Relaxed structures from a DFT study of InMe3 adsorbed on fluorinated monoclinic HfO2(001), with 7.6 bridging F per nm²

They can include metastable forms and reference structures, such as a clean host or a free molecule. Learned potentials proposed many of the starting structures, and made any amorphous part.

A slab (C3F16H9Hf32InO56), relaxed in r2SCAN+rVV10 with the first 28 atoms held:
117
Lattice="10.179 0 0 0 10.3684 0 0 0 31" pbc="T T F"
F 4.031 1.17 5
F 9.121 1.17 5
F 4.032 6.354 5
F 9.121 6.354 5
O 4.256 3.743 5.235
O 9.346 3.743 5.235
O 4.256 8.927 5.235
O 9.346 8.927 5.235
F 1.398 0.967 5.609
F 6.487 0.967 5.609
F 1.398 6.151 5.609
F 6.488 6.151 5.609
Hf 3.034 4.912 6.149
Hf 8.123 4.912 6.149
Hf 3.034 10.096 6.149
Hf 8.123 10.096 6.149
Hf 0.001 2.387 6.374
Hf 5.09 2.387 6.374
Hf 0.001 7.572 6.374
Hf 5.09 7.572 6.374
O 1.676 3.53 6.748
O 6.765 3.53 6.748
O 1.676 8.714 6.748
O 6.765 8.714 6.748
O 3.606 1.24 7.465
O 8.695 1.24 7.466
O 3.606 6.424 7.466
O 8.695 6.424 7.465
O 4.038 3.887 7.766
O 9.127 3.889 7.767
O 4.033 9.074 7.778
O 9.131 9.073 7.769
O 0.856 1.597 8.265
O 5.937 1.599 8.268
O 0.85 6.786 8.262
O 5.944 6.781 8.261
Hf 2.464 2.774 8.666
Hf 7.55 2.771 8.659
Hf 2.453 7.965 8.672
Hf 7.552 7.958 8.662
Hf 4.704 0.227 9.119
Hf 9.813 0.22 9.119
Hf 4.706 5.41 9.108
Hf 9.792 5.412 9.108
O 1.269 4.22 9.441
O 6.353 4.212 9.448
O 6.364 9.411 9.436
O 1.282 9.406 9.472
O 3.136 1.323 10.073
O 8.234 1.324 10.055
O 3.137 6.511 10.053
O 8.226 6.508 10.051
O 3.615 3.836 10.336
O 8.696 3.848 10.335
O 8.714 9.027 10.337
O 3.62 9.038 10.37
O 0.402 6.144 10.938
O 5.474 6.128 10.946
O 0.397 0.947 10.966
O 5.479 0.94 10.967
Hf 7.126 4.939 11.28
Hf 2.059 4.956 11.266
Hf 2.076 10.147 11.339
Hf 7.14 10.118 11.277
Hf 9.357 2.391 11.715
Hf 4.295 7.593 11.742
Hf 9.401 7.588 11.726
Hf 4.279 2.384 11.753
O 0.795 3.582 12.102
O 5.896 3.559 12.137
O 0.85 8.741 12.131
O 5.952 8.697 12.082
O 7.771 1.276 12.634
O 2.71 6.483 12.636
O 7.823 6.456 12.625
O 2.69 1.321 12.69
O 8.237 3.924 12.918
O 3.146 3.955 12.89
O 8.267 9.113 12.91
O 3.194 9.153 12.996
O 10.114 1.677 13.628
O 5.096 6.788 13.63
O 5.03 1.67 13.699
O 10.166 6.84 13.655
Hf 1.627 2.791 13.934
Hf 6.744 2.778 14.018
Hf 6.784 7.917 13.979
Hf 1.683 7.961 14.014
Hf 8.793 0.263 14.243
Hf 3.722 5.442 14.241
Hf 8.818 5.441 14.244
Hf 3.753 0.287 14.486
F 5.365 9.275 14.639
F 0.265 9.412 14.745
F 0.284 4.221 14.764
F 5.361 4.208 14.793
O 2.26 1.402 15.218
O 7.582 1.433 15.18
O 2.504 6.591 15.178
O 7.604 6.598 15.179
F 2.737 3.933 15.332
F 7.824 3.988 15.386
F 7.798 9.176 15.37
F 2.663 9.139 15.45
H 5.682 0.697 16.143
C 4.772 0.477 16.717
H 4.851 9.801 17.026
H 0.646 9.893 17.347
In 2.659 1.341 17.399
H 4.993 1.074 17.616
H 4 3.683 17.68
H 2.28 4.001 17.956
H 2.056 9.169 18.118
C 1.443 10.068 18.068
C 3.095 3.308 18.158
H 1.006 10.267 19.046
H 3.257 3.255 19.236

A slab (C3F16H9Hf32InO56), relaxed in r2SCAN+rVV10 with the first 28 atoms held:
117
Lattice="10.179 0 0 0 10.3684 0 0 0 31" pbc="T T F"
F 4.031 1.17 5
F 9.121 1.17 5
F 4.032 6.354 5
F 9.121 6.354 5
O 4.256 3.743 5.235
O 9.346 3.743 5.235
O 4.256 8.927 5.235
O 9.346 8.927 5.235
F 1.398 0.967 5.609
F 6.487 0.967 5.609
F 1.398 6.151 5.609
F 6.488 6.151 5.609
Hf 3.034 4.912 6.149
Hf 8.123 4.912 6.149
Hf 3.034 10.096 6.149
Hf 8.123 10.096 6.149
Hf 0.001 2.387 6.374
Hf 5.09 2.387 6.374
Hf 0.001 7.572 6.374
Hf 5.09 7.572 6.374
O 1.676 3.53 6.748
O 6.765 3.53 6.748
O 1.676 8.714 6.748
O 6.765 8.714 6.748
O 3.606 1.24 7.465
O 8.695 1.24 7.466
O 3.606 6.424 7.466
O 8.695 6.424 7.465
O 4.034 3.889 7.776
O 9.129 3.889 7.771
O 4.037 9.071 7.767
O 9.127 9.073 7.766
O 0.853 1.6 8.261
O 5.944 1.595 8.258
O 0.854 6.781 8.267
O 5.942 6.78 8.264
Hf 2.454 2.78 8.671
Hf 7.55 2.774 8.662
Hf 2.462 7.959 8.666
Hf 7.551 7.955 8.661
Hf 4.704 0.228 9.108
Hf 9.796 0.227 9.108
Hf 4.707 5.411 9.115
Hf 9.809 5.406 9.121
O 6.363 4.223 9.444
O 1.269 9.403 9.445
O 6.353 9.395 9.447
O 1.276 4.218 9.47
O 8.229 1.323 10.049
O 3.138 1.328 10.055
O 3.14 6.508 10.064
O 8.231 6.508 10.065
O 8.71 3.845 10.344
O 3.614 9.026 10.341
O 8.7 9.031 10.333
O 3.62 3.853 10.365
O 0.402 0.961 10.941
O 5.483 0.954 10.935
O 0.396 6.132 10.965
O 5.487 6.133 10.955
Hf 7.137 4.937 11.283
Hf 2.073 4.959 11.329
Hf 2.053 10.131 11.28
Hf 7.135 10.133 11.271
Hf 4.29 2.4 11.739
Hf 9.405 2.408 11.729
Hf 4.279 7.567 11.744
Hf 9.369 7.58 11.725
O 5.942 3.523 12.092
O 0.839 3.569 12.14
O 0.798 8.759 12.109
O 5.899 8.756 12.134
O 2.708 1.294 12.639
O 7.825 1.279 12.623
O 2.704 6.497 12.662
O 7.766 6.464 12.668
O 8.267 3.938 12.924
O 3.145 9.128 12.911
O 8.239 9.117 12.908
O 3.179 3.959 12.983
O 5.103 1.575 13.613
O 10.107 6.858 13.641
O 10.173 1.661 13.654
O 5.053 6.843 13.661
Hf 6.765 2.732 13.978
Hf 1.686 2.785 14.026
Hf 1.635 7.963 13.991
Hf 6.737 7.977 13.981
Hf 3.714 0.253 14.25
Hf 8.825 0.268 14.24
Hf 8.8 5.446 14.259
Hf 3.702 5.49 14.436
F 5.306 4.022 14.667
F 0.242 4.222 14.764
F 0.283 9.413 14.775
F 5.365 9.38 14.784
O 2.507 1.421 15.181
O 7.618 1.431 15.179
O 2.287 6.575 15.177
O 7.595 6.651 15.241
F 7.733 4.029 15.368
F 2.756 9.134 15.378
F 7.82 9.178 15.357
F 2.674 3.977 15.458
H 5.518 5.552 15.906
H 4.51 7.066 16.34
C 4.93 6.105 16.627
H 4.285 5.502 17.26
H 6.274 9.354 17.512
In 6.923 6.69 17.551
H 9.214 5.212 17.72
H 7.84 4.129 17.985
C 8.243 5.114 18.215
C 6.899 8.758 18.174
H 7.904 9.179 18.178
H 6.494 8.814 19.186
H 8.416 5.191 19.288

A slab (C3F16H9Hf32InO56), relaxed in r2SCAN+rVV10 with the first 28 atoms held:
117
Lattice="10.179 0 0 0 10.3684 0 0 0 31" pbc="T T F"
F 4.031 1.17 5
F 9.121 1.17 5
F 4.032 6.354 5
F 9.121 6.354 5
O 4.256 3.743 5.235
O 9.346 3.743 5.235
O 4.256 8.927 5.235
O 9.346 8.927 5.235
F 1.398 0.967 5.609
F 6.487 0.967 5.609
F 1.398 6.151 5.609
F 6.488 6.151 5.609
Hf 3.034 4.912 6.149
Hf 8.123 4.912 6.149
Hf 3.034 10.096 6.149
Hf 8.123 10.096 6.149
Hf 0.001 2.387 6.374
Hf 5.09 2.387 6.374
Hf 0.001 7.572 6.374
Hf 5.09 7.572 6.374
O 1.676 3.53 6.748
O 6.765 3.53 6.748
O 1.676 8.714 6.748
O 6.765 8.714 6.748
O 3.606 1.24 7.465
O 8.695 1.24 7.466
O 3.606 6.424 7.466
O 8.695 6.424 7.465
O 4.034 3.889 7.776
O 9.129 3.889 7.771
O 4.037 9.071 7.767
O 9.127 9.073 7.766
O 0.853 1.6 8.261
O 5.944 1.595 8.258
O 0.854 6.781 8.266
O 5.942 6.78 8.264
Hf 2.454 2.78 8.671
Hf 7.55 2.774 8.662
Hf 2.462 7.959 8.666
Hf 7.55 7.955 8.661
Hf 4.704 0.228 9.108
Hf 9.796 0.227 9.107
Hf 4.707 5.411 9.115
Hf 9.809 5.406 9.121
O 6.363 4.222 9.444
O 1.269 9.403 9.445
O 6.352 9.395 9.447
O 1.276 4.218 9.47
O 8.229 1.323 10.049
O 3.137 1.328 10.055
O 3.139 6.508 10.064
O 8.23 6.508 10.065
O 8.71 3.845 10.344
O 3.613 9.026 10.341
O 8.699 9.031 10.333
O 3.62 3.853 10.365
O 0.402 0.961 10.941
O 5.483 0.955 10.935
O 0.396 6.132 10.965
O 5.487 6.133 10.955
Hf 7.137 4.937 11.283
Hf 2.073 4.958 11.329
Hf 2.053 10.131 11.28
Hf 7.134 10.133 11.271
Hf 4.29 2.4 11.739
Hf 9.405 2.408 11.729
Hf 4.278 7.567 11.744
Hf 9.369 7.58 11.725
O 5.941 3.523 12.093
O 0.839 3.569 12.14
O 0.797 8.759 12.109
O 5.898 8.756 12.135
O 2.707 1.293 12.639
O 7.825 1.279 12.623
O 2.704 6.497 12.662
O 7.766 6.464 12.668
O 8.266 3.938 12.924
O 3.144 9.128 12.911
O 8.239 9.116 12.908
O 3.178 3.959 12.983
O 5.103 1.574 13.613
O 10.107 6.858 13.641
O 10.173 1.66 13.654
O 5.053 6.843 13.661
Hf 6.765 2.732 13.978
Hf 1.686 2.784 14.025
Hf 1.635 7.963 13.991
Hf 6.736 7.977 13.981
Hf 3.714 0.252 14.249
Hf 8.824 0.268 14.24
Hf 8.8 5.446 14.259
Hf 3.701 5.49 14.436
F 5.304 4.019 14.669
F 0.241 4.221 14.764
F 0.282 9.413 14.774
F 5.365 9.379 14.785
O 2.507 1.421 15.181
O 7.619 1.432 15.179
O 2.286 6.575 15.177
O 7.594 6.651 15.242
F 7.731 4.03 15.369
F 2.756 9.134 15.378
F 7.82 9.178 15.357
F 2.672 3.977 15.458
H 5.524 5.564 15.897
H 4.498 7.062 16.351
C 4.927 6.101 16.624
H 4.294 5.482 17.252
H 6.247 9.354 17.496
In 6.917 6.695 17.55
H 9.213 5.226 17.726
H 7.841 4.139 17.984
C 8.241 5.124 18.217
C 6.87 8.765 18.168
H 7.87 9.196 18.184
H 6.45 8.819 19.174
H 8.41 5.201 19.291

A slab (C3F16H9Hf32InO56), relaxed in r2SCAN+rVV10 with the first 28 atoms held:
117
Lattice="10.179 0 0 0 10.3684 0 0 0 31" pbc="T T F"
F 4.031 1.17 5
F 9.121 1.17 5
F 4.032 6.354 5
F 9.121 6.354 5
O 4.256 3.743 5.235
O 9.346 3.743 5.235
O 4.256 8.927 5.235
O 9.346 8.927 5.235
F 1.398 0.967 5.609
F 6.487 0.967 5.609
F 1.398 6.151 5.609
F 6.488 6.151 5.609
Hf 3.034 4.912 6.149
Hf 8.123 4.912 6.149
Hf 3.034 10.096 6.149
Hf 8.123 10.096 6.149
Hf 0.001 2.387 6.374
Hf 5.09 2.387 6.374
Hf 0.001 7.572 6.374
Hf 5.09 7.572 6.374
O 1.676 3.53 6.748
O 6.765 3.53 6.748
O 1.676 8.714 6.748
O 6.765 8.714 6.748
O 3.606 1.24 7.465
O 8.695 1.24 7.466
O 3.606 6.424 7.466
O 8.695 6.424 7.465
O 4.04 3.889 7.771
O 9.124 3.889 7.776
O 4.038 9.073 7.767
O 9.126 9.071 7.767
O 0.855 1.595 8.258
O 5.942 1.6 8.261
O 0.852 6.78 8.264
O 5.944 6.781 8.266
Hf 2.46 2.774 8.662
Hf 7.543 2.78 8.671
Hf 2.461 7.955 8.661
Hf 7.551 7.959 8.666
Hf 4.707 0.227 9.107
Hf 9.793 0.228 9.108
Hf 4.719 5.406 9.122
Hf 9.796 5.411 9.115
O 1.273 4.223 9.444
O 1.263 9.395 9.447
O 6.359 9.403 9.445
O 6.365 4.218 9.47
O 3.139 1.323 10.048
O 8.227 1.328 10.056
O 3.141 6.508 10.065
O 8.229 6.508 10.064
O 3.62 3.845 10.344
O 3.61 9.031 10.333
O 8.703 9.027 10.341
O 8.709 3.853 10.365
O 0.393 0.955 10.935
O 5.491 0.961 10.941
O 0.397 6.133 10.955
O 5.486 6.133 10.965
Hf 2.047 4.937 11.283
Hf 7.163 4.959 11.329
Hf 2.045 10.133 11.271
Hf 7.142 10.131 11.28
Hf 4.316 2.408 11.729
Hf 9.379 2.4 11.739
Hf 4.279 7.58 11.725
Hf 9.368 7.567 11.743
O 0.852 3.523 12.092
O 5.928 3.569 12.14
O 0.809 8.756 12.134
O 5.887 8.759 12.109
O 2.736 1.279 12.623
O 7.797 1.294 12.64
O 2.676 6.464 12.668
O 7.793 6.497 12.662
O 3.177 3.938 12.925
O 3.149 9.117 12.908
O 8.234 9.128 12.911
O 8.268 3.959 12.983
O 0.013 1.575 13.613
O 5.017 6.858 13.642
O 5.084 1.661 13.654
O 10.142 6.843 13.66
Hf 1.676 2.732 13.978
Hf 6.775 2.785 14.026
Hf 1.647 7.977 13.98
Hf 6.724 7.963 13.991
Hf 3.735 0.268 14.24
Hf 8.804 0.253 14.25
Hf 3.71 5.446 14.26
Hf 8.791 5.49 14.436
F 0.216 4.021 14.668
F 5.331 4.221 14.764
F 0.276 9.38 14.784
F 5.372 9.414 14.774
O 2.529 1.432 15.179
O 7.597 1.421 15.181
O 7.376 6.575 15.176
O 2.504 6.651 15.242
F 2.643 4.03 15.369
F 7.846 9.134 15.378
F 2.731 9.178 15.357
F 7.763 3.977 15.458
H 0.427 5.548 15.911
H 9.597 7.068 16.333
C 10.015 6.108 16.627
H 9.37 5.51 17.263
H 1.167 9.367 17.487
In 1.826 6.705 17.551
H 4.124 5.239 17.728
H 2.753 4.15 17.984
C 3.152 5.136 18.218
C 1.776 8.775 18.168
H 2.778 9.203 18.201
H 1.34 8.83 19.167
H 3.32 5.212 19.292

A slab (C3F16H9Hf32InO56), relaxed in r2SCAN+rVV10 with the first 28 atoms held:
117
Lattice="10.179 0 0 0 10.3684 0 0 0 31" pbc="T T F"
F 4.031 1.17 5
F 9.121 1.17 5
F 4.032 6.354 5
F 9.121 6.354 5
O 4.256 3.743 5.235
O 9.346 3.743 5.235
O 4.256 8.927 5.235
O 9.346 8.927 5.235
F 1.398 0.967 5.609
F 6.487 0.967 5.609
F 1.398 6.151 5.609
F 6.488 6.151 5.609
Hf 3.034 4.912 6.149
Hf 8.123 4.912 6.149
Hf 3.034 10.096 6.149
Hf 8.123 10.096 6.149
Hf 0.001 2.387 6.374
Hf 5.09 2.387 6.374
Hf 0.001 7.572 6.374
Hf 5.09 7.572 6.374
O 1.676 3.53 6.748
O 6.765 3.53 6.748
O 1.676 8.714 6.748
O 6.765 8.714 6.748
O 3.606 1.24 7.465
O 8.695 1.24 7.466
O 3.606 6.424 7.466
O 8.695 6.424 7.465
O 4.038 3.889 7.768
O 9.126 3.889 7.771
O 4.039 9.073 7.77
O 9.124 9.073 7.774
O 0.852 1.596 8.263
O 5.943 1.598 8.265
O 0.852 6.782 8.263
O 5.941 6.785 8.263
Hf 2.46 2.775 8.661
Hf 7.55 2.776 8.667
Hf 2.461 7.957 8.665
Hf 7.547 7.96 8.669
Hf 4.715 0.222 9.115
Hf 9.796 0.227 9.114
Hf 4.708 5.411 9.112
Hf 9.795 5.412 9.113
O 1.267 4.219 9.447
O 6.363 4.224 9.446
O 1.269 9.4 9.449
O 6.365 9.402 9.461
O 3.143 1.325 10.053
O 8.229 1.325 10.061
O 3.14 6.51 10.055
O 8.227 6.512 10.057
O 3.612 3.848 10.336
O 8.705 3.846 10.35
O 3.62 9.029 10.346
O 8.709 9.034 10.361
O 0.396 0.949 10.951
O 5.486 0.944 10.957
O 0.392 6.137 10.954
O 5.487 6.138 10.952
Hf 2.048 4.944 11.283
Hf 7.146 4.951 11.287
Hf 2.049 10.121 11.286
Hf 7.152 10.136 11.311
Hf 4.281 2.394 11.717
Hf 9.381 2.39 11.741
Hf 4.301 7.586 11.736
Hf 9.386 7.59 11.743
O 0.823 3.557 12.118
O 5.906 3.558 12.098
O 0.837 8.731 12.122
O 5.928 8.741 12.133
O 2.7 1.277 12.633
O 2.719 6.463 12.637
O 7.807 6.481 12.645
O 7.8 1.296 12.655
O 3.163 3.929 12.918
O 8.238 3.951 12.935
O 3.167 9.114 12.927
O 8.266 9.144 12.969
O 5.041 1.665 13.636
O 10.146 1.654 13.652
O 5.067 6.847 13.663
O 10.163 6.826 13.663
Hf 1.672 2.768 14.002
Hf 6.724 2.767 13.974
Hf 1.675 7.949 14.019
Hf 6.761 7.962 14.024
Hf 3.712 0.261 14.259
Hf 3.719 5.448 14.255
Hf 8.815 5.457 14.27
Hf 8.81 0.283 14.357
F 0.282 4.196 14.735
F 0.283 9.352 14.74
F 5.391 4.232 14.756
F 5.372 9.413 14.761
O 2.49 1.427 15.177
O 7.467 1.419 15.174
O 2.499 6.605 15.185
O 7.555 6.585 15.184
F 7.853 3.935 15.413
F 2.735 3.986 15.383
F 2.734 9.174 15.395
F 7.803 9.153 15.431
H 0.091 1.231 16.028
H 9.008 0.265 16.932
C 9.732 1.086 16.975
H 0.56 4.734 17.235
H 9.17 5.592 17.229
In 8.647 2.917 17.548
H 0.349 0.77 17.652
H 5.963 3.323 17.689
C 9.753 4.789 17.696
H 6.297 1.634 18.122
C 6.621 2.666 18.262
H 9.882 5.082 18.74
H 6.517 2.928 19.315

The free adsorbate (C3H9In), relaxed in r2SCAN+rVV10:
13
C3H9In
In -0.003 -0.009 0.008
C 1.863 -0.775 -0.79
H 1.909 -1.862 -0.743
H 2.712 -0.358 -0.249
H 1.96 -0.472 -1.835
C -1.695 -1.332 0.309
H -1.368 -2.326 0.615
H -2.239 -1.437 -0.632
H -2.385 -0.936 1.054
C -0.17 2.099 0.49
H 0.111 2.25 1.535
H 0.497 2.703 -0.125
H -1.193 2.455 0.365
